Relaxed structures: Im-3m Ta(110) on Pm-3m CuAu3(110)

6 cells of Ta(110) on 2 of CuAu3(110), with [1-1-1] along [1-10]; the film is strained by −0.9% and −0.9% in the plane and +1.0% along its normal. The learned potential PET-MAD placed the film on the substrate, for up to three pairs of terminations. DFT then relaxed up to 6 Å on each side of the interface, with the rest of the substrate held and the rest of the film rigid, and the same atoms of each slab alone.

The interface (Au30Cu10Ta30), relaxed in r2SCAN+rVV10:
70
Lattice="0 5.6551 0 -7.9975 0 0 0 0 38.4" pbc="T T F"
Au -7.997 5.654 7.203
Au -3.998 5.654 7.203
Cu -7.996 2.828 7.349
Cu -3.998 2.828 7.349
Au -5.998 1.435 8.376
Au -1.999 1.435 8.376
Au -5.997 4.219 8.378
Au -1.999 4.219 8.378
Cu -4.004 0.001 9.922
Cu -0.005 0.001 9.922
Au -3.999 2.828 9.959
Au 0 2.828 9.959
Au -5.999 1.402 11.297
Au -2 1.402 11.297
Au -5.999 4.251 11.298
Au -2 4.251 11.298
Au -3.999 0 12.721
Au 0 0 12.721
Cu -3.999 2.828 12.721
Cu 0 2.828 12.721
Au -5.998 1.414 14.135
Au -1.999 1.414 14.135
Au -5.998 4.241 14.135
Au -1.999 4.241 14.135
Cu -4.065 0.14 15.431
Au -7.983 2.775 15.405
Cu -7.971 0.024 15.453
Au -4 2.828 15.509
Au -6.302 4.356 17.062
Au -6.176 1.505 17.193
Au -1.065 4.217 17.385
Au -1.063 1.334 17.484
Au -3.679 4.552 17.603
Cu -3.619 1.568 17.71
Au -5.123 0.444 19.627
Au -5.049 3.218 19.607
Cu -7.598 1.632 19.707
Au -2.204 2.743 19.67
Au -7.588 4.444 19.73
Au -2.239 5.597 19.724
Ta -3.678 1.645 21.848
Ta -6.367 2.589 21.925
Ta -3.689 4.471 21.858
Ta -0.971 0.797 21.951
Ta -1.007 3.605 21.965
Ta -6.345 5.44 21.972
Ta -5.002 0.739 24.237
Ta -2.359 2.619 24.228
Ta -5.01 3.565 24.224
Ta -2.353 5.447 24.223
Ta -7.675 1.682 24.263
Ta -7.678 4.509 24.263
Ta -1.018 0.741 26.567
Ta -3.684 1.683 26.567
Ta -6.35 2.626 26.567
Ta -1.018 3.568 26.567
Ta -3.684 4.511 26.567
Ta -6.35 5.454 26.567
Ta -5.017 0.742 28.949
Ta -7.683 1.684 28.949
Ta -2.351 2.627 28.949
Ta -5.017 3.569 28.949
Ta -7.683 4.512 28.949
Ta -2.351 5.454 28.949
Ta -1.019 0.738 31.179
Ta -3.685 1.681 31.179
Ta -6.351 2.623 31.179
Ta -1.019 3.566 31.179
Ta -3.685 4.508 31.179
Ta -6.351 5.451 31.179

The strained slab of Im-3m Ta(110) alone (Ta30), relaxed in r2SCAN+rVV10:
30
Lattice="0 5.6551 0 -7.9975 0 0 0 0 22.4" pbc="T T F"
Ta -1.014 0.718 6.618
Ta -3.679 1.661 6.618
Ta -6.345 2.603 6.618
Ta -1.013 3.546 6.618
Ta -3.679 4.488 6.618
Ta -6.345 5.431 6.618
Ta -5.012 0.718 8.868
Ta -7.678 1.66 8.868
Ta -2.346 2.603 8.868
Ta -5.012 3.545 8.868
Ta -7.678 4.488 8.868
Ta -2.346 5.43 8.868
Ta -1.013 0.717 11.201
Ta -3.679 1.66 11.201
Ta -6.345 2.602 11.201
Ta -1.013 3.545 11.201
Ta -3.679 4.487 11.201
Ta -6.345 5.43 11.201
Ta -5.012 0.718 13.582
Ta -7.678 1.66 13.582
Ta -2.346 2.603 13.582
Ta -5.012 3.545 13.582
Ta -7.678 4.488 13.582
Ta -2.346 5.43 13.582
Ta -1.014 0.715 15.812
Ta -3.68 1.657 15.812
Ta -6.346 2.6 15.812
Ta -1.014 3.542 15.812
Ta -3.68 4.485 15.812
Ta -6.346 5.427 15.812

The interface (Au30Cu10Ta30), relaxed in r2SCAN+rVV10:
70
Lattice="0 5.6551 0 -7.9975 0 0 0 0 38.4" pbc="T T F"
Au -5.995 4.532 6.849
Au -1.996 4.532 6.849
Au -7.995 2.819 7.944
Au -3.996 2.819 7.944
Cu -7.994 5.654 8.076
Cu -3.996 5.654 8.076
Au -5.996 1.325 9.19
Au -1.998 1.325 9.19
Au -5.999 4.126 9.521
Au -2 4.126 9.521
Au -7.997 0.047 10.818
Au -3.998 0.047 10.818
Cu -3.999 2.774 10.811
Cu 0 2.774 10.811
Au -5.998 1.414 12.235
Au -1.999 1.414 12.235
Au -5.998 4.241 12.235
Au -1.999 4.241 12.235
Cu -3.999 0 13.649
Cu 0 0 13.649
Au -3.999 2.828 13.649
Au 0 2.828 13.649
Au -5.901 1.417 15.085
Au -2.113 1.411 15.064
Au -5.941 4.245 15.079
Au -2.081 4.242 15.073
Au -0.025 0.064 16.298
Cu -7.997 2.826 16.397
Cu -3.997 2.823 16.683
Au -4.036 5.569 16.741
Au -1.901 1.364 17.838
Au -6.104 1.564 17.877
Au -1.769 4.127 17.884
Au -6.333 4.365 17.912
Au -0.121 1.206 20.026
Cu -0.206 4.096 20.05
Au -3.026 5.396 20.001
Cu -5.622 0.225 20.086
Au -2.873 2.578 20.058
Au -5.625 3.105 20.139
Ta -4.29 1.379 22.228
Ta -1.606 0.453 22.253
Ta -6.951 2.288 22.309
Ta -1.565 3.303 22.293
Ta -4.269 4.231 22.254
Ta -6.955 5.114 22.257
Ta -5.612 0.439 24.578
Ta -0.283 1.381 24.599
Ta -2.941 2.331 24.572
Ta -5.604 3.267 24.586
Ta -0.274 4.21 24.601
Ta -2.941 5.16 24.576
Ta -1.612 0.442 26.911
Ta -4.278 1.385 26.911
Ta -6.944 2.327 26.911
Ta -1.612 3.27 26.911
Ta -4.278 4.212 26.911
Ta -6.944 5.155 26.911
Ta -5.612 0.443 29.293
Ta -0.28 1.385 29.293
Ta -2.946 2.328 29.293
Ta -5.612 3.271 29.293
Ta -0.28 4.213 29.293
Ta -2.946 5.155 29.293
Ta -1.613 0.44 31.523
Ta -4.279 1.382 31.523
Ta -6.945 2.325 31.523
Ta -1.613 3.267 31.523
Ta -4.279 4.21 31.523
Ta -6.945 5.152 31.523

The interface (Au30Cu10Ta30), relaxed in r2SCAN+rVV10:
70
Lattice="0 5.6551 0 -7.9975 0 0 0 0 38.4" pbc="T T F"
Au -5.997 1.36 7.138
Au -1.999 1.36 7.138
Au -5.997 4.301 7.142
Au -1.998 4.301 7.142
Cu -3.999 0.005 8.415
Cu 0 0.005 8.415
Au -3.998 2.829 8.448
Au 0.001 2.829 8.448
Au -5.999 1.426 9.944
Au -2 1.426 9.944
Au -5.999 4.231 9.945
Au -2 4.231 9.945
Au -3.998 0.001 11.326
Au 0 0.001 11.326
Cu -4 2.83 11.332
Cu -0.001 2.83 11.332
Au -5.998 1.414 12.753
Au -1.999 1.414 12.753
Au -5.998 4.241 12.753
Au -1.999 4.241 12.753
Cu -3.999 0 14.167
Cu 0 0 14.167
Au -3.999 2.828 14.167
Au 0 2.828 14.167
Au -5.96 1.364 15.466
Au -6.033 4.294 15.464
Au -1.939 1.415 15.707
Au -2.06 4.241 15.701
Cu -3.927 2.764 17.008
Cu -0.065 2.897 16.988
Au -3.54 0.113 17.551
Au -0.477 5.534 17.567
Au -6.159 1.401 18.077
Au -5.85 4.257 18.077
Au -1.859 1.38 19.703
Au -2.183 4.28 19.704
Au -4.492 2.512 19.877
Au -7.543 3.16 19.866
Cu -7.359 0.236 19.972
Cu -4.675 5.445 19.975
Ta -6.037 1.427 22.017
Ta -6.029 4.291 22.019
Ta -3.359 0.56 22.06
Ta -0.727 2.326 22.106
Ta -3.348 3.398 22.107
Ta -0.71 5.165 22.055
Ta -7.365 0.503 24.364
Ta -2.042 1.448 24.392
Ta -4.709 2.392 24.37
Ta -7.361 3.332 24.369
Ta -2.028 4.276 24.39
Ta -4.704 5.221 24.368
Ta -3.369 0.506 26.705
Ta -6.035 1.449 26.705
Ta -0.703 2.392 26.705
Ta -3.369 3.334 26.705
Ta -6.035 4.277 26.705
Ta -0.703 5.219 26.705
Ta -7.368 0.507 29.086
Ta -2.037 1.45 29.086
Ta -4.703 2.392 29.086
Ta -7.368 3.335 29.086
Ta -2.037 4.277 29.086
Ta -4.703 5.22 29.086
Ta -3.37 0.504 31.316
Ta -6.036 1.446 31.316
Ta -0.704 2.389 31.316
Ta -3.37 3.331 31.316
Ta -6.036 4.274 31.316
Ta -0.704 5.217 31.316
